Relaxed structures from a DFT study of the gas-phase reaction Hf(MeCp)2(CH3)2 + Si(OH)(NH2)3 → Hf(OSi(NH2)3)(MeCp)(CH3)2 + MeCpH; second reactant: a molecular model of a silanol on nitride, surface modeled: silicon nitride, MeCpH: 1-methylcyclopentadiene

They can include metastable forms and fragments. Learned potentials proposed many of the starting structures.

A free molecule (8 C, 19 H, 1 Hf, 3 N, 1 O and 1 Si atoms, singlet), relaxed in ωB97X-D3(BJ):
33
pbc="F F F"
Hf -0.19 0.97 0.304
C -0.651 0.323 2.395
H -1.626 0.699 2.752
H -0.651 -0.771 2.546
H 0.125 0.744 3.062
C -0.113 3.194 0.489
H -1.086 3.641 0.762
H 0.236 3.704 -0.426
H 0.604 3.449 1.293
C -2.825 -1.438 0.654
H -3.201 -0.938 1.558
H -3.672 -1.955 0.174
H -2.097 -2.202 0.962
C -2.207 -0.456 -0.301
C -2.599 0.893 -0.505
H -3.363 1.422 0.066
C -1.818 1.44 -1.555
H -1.877 2.461 -1.931
C -0.928 0.432 -2.004
H -0.17 0.538 -2.781
C -1.164 -0.733 -1.227
H -0.623 -1.678 -1.294
N 2.466 -1.421 -2.024
H 3.033 -0.964 -2.719
H 1.682 -1.912 -2.421
Si 2.498 -0.916 -0.391
N 4.135 -0.522 -0.074
H 4.878 -1.188 -0.211
H 4.36 0.161 0.631
N 1.702 -2.203 0.446
H 2.041 -3.147 0.324
H 1.441 -2.047 1.409
O 1.659 0.418 0.037
